Relaxed point defects in Te3S5Ga8 (R3m)

Each is one defect in a periodic cell, named by the atoms that it adds and removes. Nearby atoms may have rearranged, and its site needn't be the most stable one. Unless it was free, the lattice is the bulk crystal's, which may come from another functional.

One Ga vacancy (Ga31S20Te12, charge +1), loosely relaxed in r2SCAN+rVV10:
63
Lattice="-7.5417 -4.3542 8.1222 0 8.7085 8.1222 -7.5417 4.3542 -8.1222" pbc="T T T"
S -7.54 4.359 -7.706
Ga -9.436 3.226 -4.305
Ga -5.645 3.227 -4.306
Ga -7.541 6.433 -4.203
S -7.541 4.252 -3.264
Te -11.323 0.077 0.002
Te -3.758 0.077 0.005
Te -9.464 3.335 0.031
Te -5.618 3.337 0.033
Te -7.541 6.558 0.051
S -7.541 0.179 0.353
S -11.422 6.541 0.432
S -3.659 6.54 0.431
Ga -7.542 2.249 1.416
Ga -9.532 5.532 1.421
Ga -5.549 5.534 1.423
Ga -7.542 8.733 1.4
Ga -11.333 2.247 1.451
Ga -3.75 2.249 1.453
Ga -9.372 -1.088 3.776
Ga -5.708 -1.086 3.781
Ga -7.54 2.185 3.849
Ga -11.339 8.636 3.828
Ga -3.742 8.634 3.824
Ga -7.539 8.7 3.825
Ga -11.281 2.123 3.881
Ga -3.799 2.126 3.884
Ga -9.446 5.439 3.856
Ga -5.634 5.439 3.858
Ga -13.128 5.285 4.067
Ga -1.951 5.285 4.067
S -11.271 -0.084 4.808
S -3.807 -0.082 4.81
S -7.542 -0.001 4.844
S -7.54 6.532 4.792
S -9.459 9.761 4.784
S -5.619 9.761 4.783
S -9.415 3.263 4.858
S -5.666 3.263 4.861
S -11.271 6.526 4.942
S -3.807 6.526 4.942
S -13.169 3.098 4.966
S -1.91 3.099 4.97
Te -13.091 5.449 8.132
Te -1.993 5.45 8.134
Te -9.129 5.559 8.103
Te -5.951 5.565 8.106
Te -9.355 -0.984 8.223
Te -5.727 -0.983 8.224
Te -7.542 2.81 9.412
Ga -11.118 4.284 9.515
Ga -3.965 4.284 9.519
Ga -13.233 7.672 9.51
Ga -1.847 7.673 9.512
Ga -9.315 7.776 9.472
Ga -5.768 7.779 9.477
Ga -7.542 -2.267 9.602
Ga -9.53 1.091 9.781
Ga -5.551 1.092 9.781
Ga -7.542 4.001 11.929
S -9.313 5.342 12.762
S -5.769 5.341 12.762
S -7.538 1.993 13.146

One Ga vacancy (Ga31S20Te12, charge -1), loosely relaxed in r2SCAN+rVV10:
63
Lattice="-7.5417 -4.3542 8.1222 0 8.7085 8.1222 -7.5417 4.3542 -8.1222" pbc="T T T"
S -7.522 4.359 -7.664
Ga -9.472 3.246 -4.318
Ga -5.693 3.254 -4.221
Ga -7.566 6.512 -4.237
S -7.598 4.33 -3.272
Te -3.754 0.051 0.015
Te -13.199 3.27 0.035
Te -9.322 9.807 0.003
Te -11.311 -0.003 0.053
Te -9.401 3.27 0.096
Te -5.62 3.305 0.128
Te -7.473 6.546 0.107
S -7.588 0.042 0.408
S -11.258 6.483 0.357
S -3.702 6.572 0.503
Ga -9.456 5.501 1.437
Ga -7.461 8.751 1.449
Ga -7.511 2.103 1.462
Ga -11.313 2.182 1.465
Ga -3.699 2.195 1.456
Ga -5.522 5.517 1.503
Ga -5.745 -1.089 3.704
Ga -11.344 8.638 3.675
Ga -7.556 2.15 3.895
Ga -3.777 2.147 3.88
Ga -11.343 2.163 3.902
Ga -13.171 5.416 3.886
Ga -9.443 5.445 3.871
Ga -1.952 5.386 3.938
Ga -5.626 5.46 3.938
Ga -7.56 8.713 3.878
Ga -9.468 -1.035 3.971
Ga -3.862 8.689 4.012
S -3.837 -0.072 4.786
S -9.513 9.779 4.769
S -11.386 0.019 4.945
S -7.52 0.002 4.921
S -13.224 3.243 4.896
S -5.663 3.243 4.864
S -1.901 3.196 4.925
S -9.444 3.265 4.88
S -7.562 6.537 4.87
S -11.299 6.555 4.872
S -3.787 6.509 5.006
S -5.746 9.826 4.959
Te -5.668 5.42 8.042
Te -9.366 -1.023 8.182
Te -13.055 5.446 8.177
Te -7.42 2.551 8.86
Te -9.074 5.368 9.013
Ga -3.785 4.288 9.368
Ga -5.748 7.597 9.396
Ga -1.844 7.65 9.501
Ga -7.524 -2.239 9.569
Ga -9.444 1.119 9.649
Ga -5.473 1.068 9.592
Ga -13.246 7.646 9.578
Ga -11.312 4.268 9.731
Ga -9.393 7.822 9.683
Ga -7.736 4.246 11.303
S -5.873 5.311 12.49
S -7.57 2.229 12.815
S -9.431 5.416 12.875

One Ga vacancy (Ga31S20Te12, charge -3), loosely relaxed in r2SCAN+rVV10:
63
Lattice="-7.5417 -4.3542 8.1222 0 8.7085 8.1222 -7.5417 4.3542 -8.1222" pbc="T T T"
S -7.541 4.371 -7.668
Ga -9.418 3.269 -4.26
Ga -5.662 3.268 -4.259
Ga -7.541 6.535 -4.254
S -7.54 4.361 -3.268
Te -11.288 -0.006 0.074
Te -3.794 -0.002 0.076
Te -13.2 3.309 0.068
Te -9.425 3.253 0.113
Te -5.657 3.255 0.114
Te -1.883 3.308 0.067
Te -7.54 6.529 0.091
Te -9.441 9.79 0.066
Te -5.634 9.793 0.062
S -7.54 -0.028 0.515
S -11.311 6.544 0.509
S -3.77 6.543 0.506
Ga -7.537 8.726 1.45
Ga -7.541 2.07 1.49
Ga -11.348 2.165 1.463
Ga -3.735 2.168 1.463
Ga -9.497 5.481 1.477
Ga -5.584 5.483 1.478
Ga -9.46 -1.193 3.928
Ga -5.622 -1.195 3.927
Ga -7.54 2.111 3.917
Ga -11.336 2.159 3.879
Ga -3.744 2.158 3.879
Ga -13.279 5.46 3.917
Ga -9.46 5.461 3.907
Ga -5.621 5.459 3.909
Ga -1.802 5.459 3.916
Ga -7.544 8.721 3.868
Ga -11.351 8.767 3.923
Ga -3.731 8.767 3.925
S -11.353 0.023 4.863
S -7.539 -0.04 4.891
S -3.728 0.022 4.861
S -13.191 3.227 4.863
S -1.89 3.227 4.863
S -9.434 3.255 4.855
S -5.646 3.252 4.856
S -11.319 6.538 4.887
S -7.54 6.537 4.866
S -3.762 6.536 4.886
S -9.374 9.816 4.857
S -5.711 9.813 4.856
Te -7.541 2.349 8.349
Te -9.354 5.389 8.278
Te -5.728 5.389 8.261
Ga -13.249 7.652 9.547
Ga -1.834 7.653 9.547
Ga -7.542 -2.218 9.553
Ga -9.444 1.148 9.611
Ga -5.639 1.15 9.613
Ga -11.277 4.321 9.616
Ga -3.811 4.324 9.612
Ga -9.38 7.59 9.617
Ga -5.704 7.581 9.614
Ga -7.531 4.44 10.415
S -7.541 2.037 13.055
S -9.604 5.517 13.107
S -5.467 5.521 13.116

One Ga vacancy (Ga31S20Te12, charge -2, atomic moments summing to 0.7 μB), loosely relaxed in r2SCAN+rVV10:
63
Lattice="-7.5417 -4.3542 8.1222 0 8.7085 8.1222 -7.5417 4.3542 -8.1222" pbc="T T T"
S -7.54 4.362 -7.664
Ga -9.424 3.27 -4.258
Ga -5.657 3.272 -4.258
Ga -7.54 6.529 -4.26
S -7.541 4.358 -3.274
Te -11.306 0.005 0.04
Te -3.777 0.004 0.04
Te -13.193 3.276 0.039
Te -1.89 3.276 0.039
Te -9.434 9.799 0.03
Te -5.65 9.798 0.029
Te -9.419 3.263 0.116
Te -5.662 3.262 0.116
Te -7.539 6.536 0.101
S -7.541 -0.005 0.487
S -11.295 6.531 0.468
S -3.786 6.531 0.468
Ga -7.541 2.082 1.493
Ga -11.335 2.165 1.463
Ga -3.747 2.164 1.464
Ga -9.492 5.483 1.48
Ga -5.588 5.483 1.481
Ga -7.542 8.74 1.452
Ga -9.466 -1.11 3.93
Ga -5.613 -1.111 3.93
Ga -7.54 2.131 3.926
Ga -11.335 2.16 3.89
Ga -3.745 2.16 3.89
Ga -13.233 5.43 3.91
Ga -1.848 5.429 3.91
Ga -9.454 5.462 3.915
Ga -5.626 5.462 3.916
Ga -11.299 8.744 3.928
Ga -7.54 8.735 3.885
Ga -3.782 8.744 3.929
S -11.359 0.025 4.897
S -7.539 -0.009 4.926
S -3.72 0.025 4.897
S -13.2 3.227 4.877
S -1.879 3.226 4.877
S -9.438 3.26 4.872
S -5.641 3.26 4.872
S -11.31 6.528 4.916
S -7.54 6.548 4.878
S -3.769 6.529 4.917
S -9.38 9.828 4.89
S -5.701 9.83 4.89
Te -7.541 2.311 8.457
Te -9.334 5.376 8.485
Te -5.746 5.376 8.485
Ga -7.542 -2.224 9.544
Ga -13.244 7.646 9.542
Ga -1.837 7.648 9.542
Ga -9.515 1.093 9.607
Ga -5.567 1.094 9.607
Ga -11.374 4.273 9.63
Ga -3.709 4.272 9.629
Ga -9.395 7.692 9.628
Ga -5.687 7.691 9.628
Ga -7.541 4.346 10.401
S -7.54 2.132 12.865
S -9.496 5.473 12.889
S -5.584 5.472 12.89

One Te vacancy (Ga32S20Te11, charge +2), relaxed in r2SCAN+rVV10:
63
Lattice="-7.5417 -4.3542 8.1222 0 8.7085 8.1222 -7.5417 4.3542 -8.1222" pbc="T T T"
S -7.543 4.337 -7.688
Ga -9.443 3.255 -4.258
Ga -5.663 3.241 -4.22
Ga -7.552 6.495 -4.106
S -7.552 4.319 -3.207
Te -11.443 0.107 0.018
Te -9.564 3.332 0.034
Te -9.402 9.783 0.044
Te -5.634 3.278 0.067
Te -7.538 6.532 0.062
Te -5.652 9.79 0.067
S -7.586 0.033 0.371
S -3.73 6.511 0.416
S -11.305 6.542 0.457
Ga -7.581 2.119 1.397
Ga -3.718 2.14 1.425
Ga -5.574 5.495 1.433
Ga -9.466 5.507 1.489
Ga -7.534 8.702 1.473
Ga -0.275 1.905 1.604
Ga -11.069 2.038 1.623
Ga -9.417 -1.077 3.836
Ga -5.675 -1.07 3.815
Ga -7.543 2.165 3.84
Ga -3.762 2.157 3.856
Ga -1.882 5.442 3.872
Ga -9.399 5.464 3.918
Ga -5.638 5.454 3.856
Ga -11.315 8.732 3.878
Ga -7.532 8.702 3.89
Ga -3.762 8.682 3.852
Ga -11.286 2.159 4.036
Ga -13.173 5.466 4.029
S -7.546 0.004 4.84
S -3.79 -0.008 4.84
S -5.651 3.256 4.803
S -11.306 -0.032 4.899
S -13.195 3.261 4.892
S -9.399 3.277 4.902
S -1.891 3.269 4.881
S -7.513 6.534 4.888
S -3.75 6.519 4.871
S -11.283 6.56 4.923
S -9.427 9.8 4.864
S -5.637 9.78 4.866
Te -9.29 -1.107 8.129
Te -7.454 2.063 8.13
Te -5.646 5.45 8.13
Te -3.775 8.706 8.121
Te -9.417 5.43 8.173
Ga -7.489 4.335 9.543
Ga -1.877 7.628 9.545
Ga -9.393 7.692 9.513
Ga -5.751 7.678 9.5
Ga -9.46 1.104 9.556
Ga -11.303 4.26 9.551
Ga -3.767 4.348 9.562
Ga -13.272 7.624 9.594
Ga -5.565 1.451 9.739
Ga -7.525 4.353 11.977
S -9.413 5.451 12.925
S -7.546 2.184 13.012
S -5.667 5.476 12.96

One Te vacancy (Ga32S20Te11, charge -2), loosely relaxed in r2SCAN+rVV10:
63
Lattice="-7.5417 -4.3542 8.1222 0 8.7085 8.1222 -7.5417 4.3542 -8.1222" pbc="T T T"
S -7.528 4.303 -7.66
Ga -5.669 3.295 -4.271
Ga -9.398 3.279 -4.218
Ga -7.528 6.564 -4.245
S -7.537 4.33 -3.203
Te -3.746 -0.017 0.074
Te -11.391 0.142 0.075
Te -5.625 3.234 0.089
Te -9.719 3.272 0.093
Te -7.493 6.501 0.054
Te -9.408 9.778 0.128
Te -5.611 9.76 0.077
S -7.569 0.011 0.398
S -3.664 6.467 0.444
S -11.257 6.572 0.508
Ga -7.696 2.13 1.367
Ga -3.641 2.164 1.446
Ga -12.153 2.674 1.382
Ga -9.448 5.474 1.437
Ga -5.532 5.469 1.419
Ga -14.59 2.039 1.451
Ga -12.881 5.121 1.48
Ga -7.501 8.668 1.463
Ga -11.487 2.302 3.738
Ga -5.681 -1.076 3.846
Ga -9.465 -1.044 3.795
Ga -7.61 2.184 3.806
Ga -5.643 5.456 3.849
Ga -3.768 8.691 3.848
Ga -3.765 2.179 3.87
Ga -13.219 5.503 3.899
Ga -9.437 5.459 3.873
Ga -1.869 5.452 3.929
Ga -11.292 8.686 3.942
Ga -7.52 8.691 3.883
S -7.565 0.014 4.828
S -11.33 0.059 4.781
S -9.472 3.269 4.799
S -5.691 3.261 4.79
S -5.635 9.793 4.839
S -3.795 -0.004 4.861
S -1.943 3.276 4.911
S -7.51 6.521 4.872
S -3.778 6.532 4.881
S -9.391 9.804 4.88
S -13.264 3.316 5.019
S -11.246 6.557 4.962
Te -9.362 5.389 8.207
Te -5.641 5.426 8.233
Te -9.151 -1.161 8.268
Te -7.355 1.993 8.267
Ga -11.267 4.23 9.542
Ga -13.222 7.634 9.542
Ga -9.45 7.703 9.476
Ga -5.748 7.675 9.539
Ga -9.381 1.065 9.61
Ga -7.478 4.218 9.597
Ga -3.756 4.276 9.638
Ga -1.791 7.646 9.597
Ga -7.553 4.334 12.022
S -9.45 5.483 12.931
S -5.665 5.475 12.996
S -7.607 2.234 13.11

One Te vacancy (Ga32S20Te11, charge -1, atomic moments summing to 0.6 μB), relaxed in r2SCAN+rVV10:
63
Lattice="-7.5417 -4.3542 8.1222 0 8.7085 8.1222 -7.5417 4.3542 -8.1222" pbc="T T T"
S -7.519 4.357 -7.633
Ga -5.661 3.273 -4.253
Ga -9.416 3.272 -4.233
Ga -7.5 6.542 -4.193
S -7.542 4.324 -3.212
Te -3.753 -0.005 0.047
Te -11.433 0.205 0.111
Te -5.635 3.248 0.086
Te -9.711 3.284 0.125
Te -7.512 6.511 0.061
Te -9.411 9.786 0.101
Te -5.628 9.779 0.075
S -7.575 0.022 0.393
S -3.687 6.485 0.421
S -11.284 6.518 0.518
Ga -7.674 2.126 1.386
Ga -3.655 2.164 1.439
Ga -12.073 2.605 1.426
Ga -5.541 5.481 1.421
Ga -14.655 2.104 1.489
Ga -12.933 5.124 1.497
Ga -9.443 5.488 1.465
Ga -7.517 8.685 1.465
Ga -9.45 -1.054 3.811
Ga -5.679 -1.074 3.837
Ga -7.59 2.177 3.823
Ga -11.434 2.252 3.794
Ga -3.771 8.685 3.847
Ga -3.756 2.171 3.864
Ga -13.192 5.406 3.94
Ga -1.87 5.439 3.891
Ga -9.425 5.451 3.893
Ga -5.636 5.457 3.853
Ga -11.304 8.694 3.907
Ga -7.516 8.69 3.887
S -11.319 0.032 4.812
S -7.558 0.009 4.837
S -9.456 3.261 4.824
S -5.672 3.262 4.793
S -3.795 -0.005 4.856
S -1.906 3.268 4.885
S -11.284 6.545 4.927
S -7.511 6.522 4.879
S -3.757 6.525 4.875
S -9.404 9.794 4.864
S -5.634 9.787 4.855
S -13.232 3.284 5.053
Te -9.392 5.428 8.186
Te -5.631 5.44 8.192
Te -9.165 -1.154 8.253
Te -7.361 2.011 8.265
Ga -11.275 4.241 9.537
Ga -9.445 7.73 9.494
Ga -5.745 7.681 9.524
Ga -9.411 1.081 9.577
Ga -7.486 4.274 9.566
Ga -3.767 4.27 9.601
Ga -13.246 7.629 9.562
Ga -1.809 7.664 9.579
Ga -7.537 4.344 11.992
S -9.438 5.462 12.922
S -7.554 2.198 13.026
S -5.662 5.472 12.978

One S vacancy (Ga32S19Te12, charge +2), loosely relaxed in r2SCAN+rVV10:
63
Lattice="-7.5417 -4.3542 8.1222 0 8.7085 8.1222 -7.5417 4.3542 -8.1222" pbc="T T T"
S -7.546 4.327 -7.682
Ga -7.995 6.265 -4.377
Ga -9.472 3.214 -4.252
Ga -5.662 3.24 -4.271
S -7.578 4.315 -3.218
Te -11.306 -0.021 0.055
Te -3.775 0.013 0.052
Te -13.199 3.277 0.144
Te -9.421 3.265 0.071
Te -5.653 3.277 0.074
Te -1.925 3.27 0.055
Te -7.52 6.551 0.073
Te -9.41 9.788 0.059
Te -5.658 9.762 0.086
S -7.547 0.009 0.442
S -11.295 6.564 0.437
S -3.77 6.531 0.481
Ga -11.301 2.15 1.409
Ga -7.522 2.1 1.446
Ga -9.48 5.482 1.42
Ga -3.796 2.161 1.474
Ga -5.597 5.472 1.467
Ga -7.554 8.706 1.498
Ga -13.202 5.976 3.741
Ga -10.877 1.913 3.768
Ga -9.363 -1.137 3.882
Ga -5.657 -1.086 3.868
Ga -7.472 2.143 3.882
Ga -3.829 2.151 3.901
Ga -5.651 5.448 3.894
Ga -9.422 5.459 3.851
Ga -1.892 5.451 3.862
Ga -7.545 8.695 3.914
Ga -3.767 8.693 3.898
Ga -11.289 8.772 3.873
S -11.275 -0.047 4.902
S -7.519 -0.013 4.906
S -3.783 -0.017 4.889
S -9.379 3.252 4.891
S -5.655 3.261 4.902
S -1.926 3.25 4.91
S -7.557 6.516 4.892
S -3.753 6.518 4.899
S -11.305 6.584 4.907
S -9.431 9.8 4.909
S -5.656 9.802 4.881
Te -7.567 2.227 8.165
Te -9.435 5.439 8.192
Te -5.664 5.458 8.187
Ga -7.587 -2.272 9.48
Ga -5.605 1.191 9.472
Ga -13.252 7.639 9.543
Ga -9.476 1.122 9.554
Ga -11.302 4.282 9.594
Ga -3.771 4.325 9.557
Ga -7.541 4.388 9.598
Ga -9.349 7.643 9.565
Ga -1.854 7.638 9.551
Ga -5.718 7.668 9.557
Ga -7.553 4.419 12.025
S -7.546 2.226 13.041
S -9.421 5.445 13.03
S -5.647 5.463 13.005

One S vacancy (Ga32S19Te12, charge -2), loosely relaxed in r2SCAN+rVV10:
63
Lattice="-7.5417 -4.3542 8.1222 0 8.7085 8.1222 -7.5417 4.3542 -8.1222" pbc="T T T"
Ga -6.452 3.715 -6.736
Ga -5.817 3.391 -4.372
Ga -9.411 3.306 -4.276
Ga -7.547 6.618 -4.282
S -7.602 4.433 -3.151
Te -9.449 9.711 0.03
Te -11.54 -0.007 0.114
Te -9.408 3.23 0.076
Te -5.546 3.195 0.075
Te -13.15 3.341 0.058
Te -7.508 6.529 0.07
Te -5.697 9.921 0.127
Te -3.526 -0.064 0.171
Te -1.736 3.12 0.181
S -7.531 -0.018 0.45
S -11.313 6.529 0.481
S -3.745 6.506 0.46
Ga -14.832 1.82 1.428
Ga -7.494 2.091 1.428
Ga -5.565 5.433 1.421
Ga -9.472 5.468 1.423
Ga -7.528 8.711 1.447
Ga -8.929 11.903 1.425
Ga -3.682 2.118 1.525
Ga -11.314 2.172 1.455
Ga -9.48 -1.066 3.829
Ga -3.818 8.734 3.828
Ga -5.653 -1.072 3.867
Ga -11.327 2.187 3.878
Ga -7.534 2.17 3.854
Ga -3.769 2.17 3.938
Ga -13.178 5.419 3.915
Ga -9.418 5.448 3.854
Ga -5.652 5.437 3.853
Ga -1.915 5.413 3.887
Ga -11.281 8.713 3.892
Ga -7.556 8.73 3.867
S -11.354 0.002 4.823
S -7.57 -0.008 4.836
S -9.407 3.267 4.84
S -7.529 6.527 4.846
S -3.79 6.56 4.848
S -5.677 9.864 4.796
S -3.821 0 4.916
S -13.131 3.292 4.944
S -5.672 3.268 4.872
S -11.292 6.537 4.879
S -9.422 9.782 4.901
S -1.95 3.298 4.952
Te -7.538 2.177 8.207
Te -9.437 5.439 8.18
Te -5.659 5.417 8.212
Ga -11.383 4.304 9.523
Ga -9.479 7.679 9.515
Ga -9.464 1.042 9.572
Ga -5.599 1.11 9.607
Ga -3.743 4.277 9.588
Ga -7.568 4.354 9.586
Ga -5.638 7.647 9.551
Ga -7.557 4.347 11.999
S -7.553 2.184 12.998
S -5.67 5.446 12.973
S -9.451 5.459 12.951

One S vacancy (Ga32S19Te12, charge -4), loosely relaxed in r2SCAN+rVV10:
63
Lattice="-7.5417 -4.3542 8.1222 0 8.7085 8.1222 -7.5417 4.3542 -8.1222" pbc="T T T"
S -7.547 4.343 -7.624
Ga -8.998 3.553 -3.767
Ga -6.1 3.56 -3.729
Ga -7.544 5.903 -3.66
Te -9.461 3.256 -0.029
Te -5.623 3.259 -0.034
Te -7.54 6.595 -0.036
Te -11.361 -0.016 0.077
Te -3.731 -0.013 0.059
Te -9.429 9.874 0.082
Te -5.659 9.88 0.097
Te -13.254 3.199 0.158
Te -1.831 3.198 0.159
S -7.545 -0.008 0.39
S -11.327 6.539 0.385
S -3.757 6.54 0.382
Ga -7.54 2.122 1.326
Ga -9.477 5.486 1.321
Ga -5.606 5.484 1.32
Ga -7.546 8.745 1.44
Ga -11.301 2.155 1.47
Ga -3.787 2.152 1.463
Ga -9.455 -1.03 3.829
Ga -5.625 -1.034 3.825
Ga -7.54 2.19 3.762
Ga -13.146 5.38 3.844
Ga -1.932 5.383 3.843
Ga -9.423 5.461 3.757
Ga -5.661 5.459 3.756
Ga -11.242 8.703 3.825
Ga -3.839 8.701 3.825
Ga -11.291 2.178 3.892
Ga -3.788 2.175 3.885
Ga -7.541 8.74 3.864
S -7.537 0.028 4.78
S -9.364 3.319 4.763
S -5.713 3.315 4.761
S -11.276 6.531 4.794
S -7.542 6.505 4.756
S -3.806 6.527 4.791
S -9.435 9.719 4.843
S -5.647 9.712 4.844
S -11.154 0.085 4.917
S -3.919 0.078 4.909
S -13.073 3.323 4.868
S -2.003 3.319 4.859
Te -7.545 2.154 8.15
Te -9.421 5.438 8.163
Te -5.665 5.441 8.163
Ga -9.5 1.09 9.541
Ga -5.587 1.091 9.542
Ga -11.342 4.292 9.525
Ga -7.543 4.324 9.545
Ga -3.742 4.294 9.524
Ga -9.397 7.674 9.524
Ga -5.689 7.678 9.519
Ga -13.313 7.706 9.892
Ga -1.793 7.701 9.867
Ga -7.543 -2.375 9.962
Ga -7.543 4.334 11.96
S -7.538 2.155 12.918
S -9.437 5.449 12.895
S -5.645 5.447 12.893

One S vacancy (Ga32S19Te12, charge -1, atomic moments summing to 0.6 μB), relaxed in r2SCAN+rVV10:
63
Lattice="-7.5417 -4.3542 8.1222 0 8.7085 8.1222 -7.5417 4.3542 -8.1222" pbc="T T T"
Ga -6.31 3.592 -6.687
Ga -5.771 3.343 -4.285
Ga -9.366 3.297 -4.233
Ga -7.537 6.501 -4.204
S -7.57 4.377 -3.065
Te -5.583 3.217 0.05
Te -11.532 0.002 0.136
Te -9.428 3.236 0.05
Te -13.209 3.264 0.113
Te -7.517 6.538 0.053
Te -9.423 9.798 0.075
Te -5.71 9.926 0.133
Te -3.56 -0.036 0.155
Te -1.779 3.154 0.175
S -7.541 -0.008 0.439
S -3.755 6.52 0.449
S -11.314 6.527 0.458
Ga -7.516 2.107 1.412
Ga -5.579 5.445 1.411
Ga -9.474 5.466 1.409
Ga -14.955 1.774 1.479
Ga -11.304 2.188 1.475
Ga -3.736 2.151 1.508
Ga -7.542 8.696 1.455
Ga -8.941 12.034 1.452
Ga -9.453 -1.069 3.839
Ga -7.539 2.172 3.849
Ga -9.428 5.446 3.846
Ga -5.651 5.444 3.847
Ga -3.792 8.715 3.84
Ga -5.655 -1.075 3.857
Ga -11.313 2.188 3.891
Ga -3.779 2.175 3.919
Ga -13.189 5.448 3.889
Ga -1.896 5.445 3.878
Ga -11.305 8.702 3.871
Ga -7.547 8.714 3.873
S -11.334 0.002 4.837
S -7.555 -0.001 4.844
S -9.408 3.275 4.85
S -7.538 6.521 4.843
S -5.662 9.825 4.82
S -3.782 -0.008 4.876
S -13.167 3.293 4.9
S -5.674 3.276 4.864
S -1.908 3.286 4.892
S -11.298 6.534 4.876
S -3.784 6.546 4.86
S -9.432 9.781 4.87
Te -7.541 2.181 8.177
Te -9.44 5.445 8.154
Te -5.658 5.435 8.179
Ga -11.352 4.31 9.53
Ga -5.656 7.646 9.542
Ga -9.453 7.659 9.523
Ga -9.455 1.086 9.564
Ga -5.611 1.119 9.579
Ga -3.759 4.289 9.563
Ga -7.561 4.362 9.564
Ga -7.551 4.353 11.981
S -9.438 5.455 12.949
S -7.546 2.195 12.994
S -5.668 5.447 12.961

One S vacancy (Ga32S19Te12, charge -3, atomic moments summing to 0.5 μB), loosely relaxed in r2SCAN+rVV10:
63
Lattice="-7.5417 -4.3542 8.1222 0 8.7085 8.1222 -7.5417 4.3542 -8.1222" pbc="T T T"
S -7.638 4.402 -7.643
Ga -5.997 3.475 -6.111
Ga -9.223 3.15 -4.191
Ga -7.344 6.333 -4.113
Ga -6.897 3.897 -3.683
Te -13.156 3.228 0.025
Te -9.423 3.231 0.003
Te -5.612 3.254 -0.008
Te -7.509 6.573 -0.021
Te -9.406 9.772 -0.01
Te -11.484 -0.036 0.337
S -7.582 -0.011 0.426
S -11.31 6.518 0.368
S -3.772 6.58 0.43
Te -5.701 9.992 0.354
Ga -9.458 5.475 1.338
Ga -7.511 2.11 1.386
Ga -3.728 2.14 1.402
Ga -5.589 5.471 1.372
Ga -11.29 2.232 1.527
Ga -7.59 8.686 1.5
Ga -5.575 -1.071 3.816
Ga -3.655 2.118 3.832
Ga -7.465 2.158 3.825
Ga -13.147 5.407 3.81
Ga -9.38 5.428 3.777
Ga -5.604 5.415 3.81
Ga -1.863 5.372 3.827
Ga -11.282 8.656 3.799
Ga -9.418 -1.004 3.943
Ga -11.2 2.179 3.947
Ga -7.501 8.652 3.921
Ga -3.85 8.679 3.935
S -7.417 0.015 4.846
S -3.705 -0.037 4.813
S -5.574 3.238 4.776
S -1.821 3.242 4.811
S -9.29 3.325 4.818
S -7.515 6.434 4.811
S -3.733 6.45 4.837
S -11.278 6.503 4.785
S -13.065 3.362 4.881
S -9.477 9.639 4.856
S -5.688 9.661 4.876
S -11.09 0.147 4.961
Te -9.418 -1.084 8.132
Te -7.541 2.202 8.147
Te -3.793 8.708 8.08
Te -5.691 5.43 8.161
Te -9.466 5.473 8.209
Ga -9.497 1.109 9.517
Ga -5.591 1.086 9.501
Ga -3.753 4.275 9.491
Ga -5.709 7.677 9.504
Ga -11.336 4.306 9.638
Ga -7.574 4.357 9.569
Ga -1.908 7.626 9.592
Ga -9.395 7.667 9.641
Ga -7.545 -2.194 9.659
Ga -7.565 4.357 11.988
S -7.516 2.157 12.917
S -5.628 5.431 12.898
S -9.425 5.445 12.979

One interstitial Ga atom (Ga33S20Te12, charge +1), relaxed in r2SCAN+rVV10:
65
Lattice="-7.5417 -4.3542 8.1222 0 8.7085 8.1222 -7.5417 4.3542 -8.1222" pbc="T T T"
S -7.539 4.357 -7.695
Ga -5.657 3.266 -4.252
Ga -7.457 6.484 -4.304
Ga -9.41 3.296 -4.21
S -7.519 4.362 -3.228
Te -13.173 3.289 0.038
Te -9.452 3.288 0.039
Te -5.666 3.266 0.024
Te -1.879 3.266 0.025
Te -7.557 6.563 0.031
Te -11.311 0.016 0.056
Te -5.668 9.791 0.076
Te -9.401 9.823 0.209
S -7.545 0.002 0.426
S -3.771 6.542 0.416
S -11.313 6.576 0.592
Ga -7.567 2.115 1.391
Ga -3.773 2.161 1.362
Ga -5.603 5.481 1.378
Ga -11.313 2.182 1.46
Ga -9.433 5.46 1.464
Ga -7.489 8.668 1.523
Ga -7.626 2.13 3.819
Ga -3.77 2.094 3.762
Ga -5.688 5.475 3.806
Ga -1.854 5.475 3.807
Ga -9.425 -1.085 3.87
Ga -5.671 -1.059 3.912
Ga -11.312 2.172 3.88
Ga -13.199 5.443 3.9
Ga -9.425 5.444 3.898
Ga -7.523 8.691 3.94
Ga -3.771 8.715 3.866
Ga -11.309 8.711 4.015
S -5.676 3.238 4.723
S -1.864 3.238 4.725
S -3.771 6.501 4.829
S -11.313 -0.004 4.858
S -7.562 0.009 4.893
S -3.77 0.019 4.902
S -13.191 3.257 4.867
S -9.434 3.259 4.867
S -11.312 6.51 4.918
S -7.532 6.509 4.908
S -9.396 9.826 4.905
S -5.638 9.802 4.88
Ga -3.771 3.987 6.554
Te -3.771 8.688 8.129
Te -7.526 2.21 8.155
Te -9.416 5.436 8.195
Te -5.685 5.469 8.332
Ga -7.519 -2.237 9.513
Ga -9.481 1.127 9.501
Ga -5.652 1.107 9.589
Ga -11.312 4.283 9.555
Ga -7.596 4.314 9.646
Ga -13.256 7.656 9.558
Ga -9.37 7.655 9.558
Ga -5.709 7.75 9.603
Ga -1.834 7.749 9.604
Ga -3.772 4.344 9.737
Ga -7.56 4.337 12.063
S -7.551 2.154 13.031
S -9.445 5.449 13
S -5.682 5.47 13.024
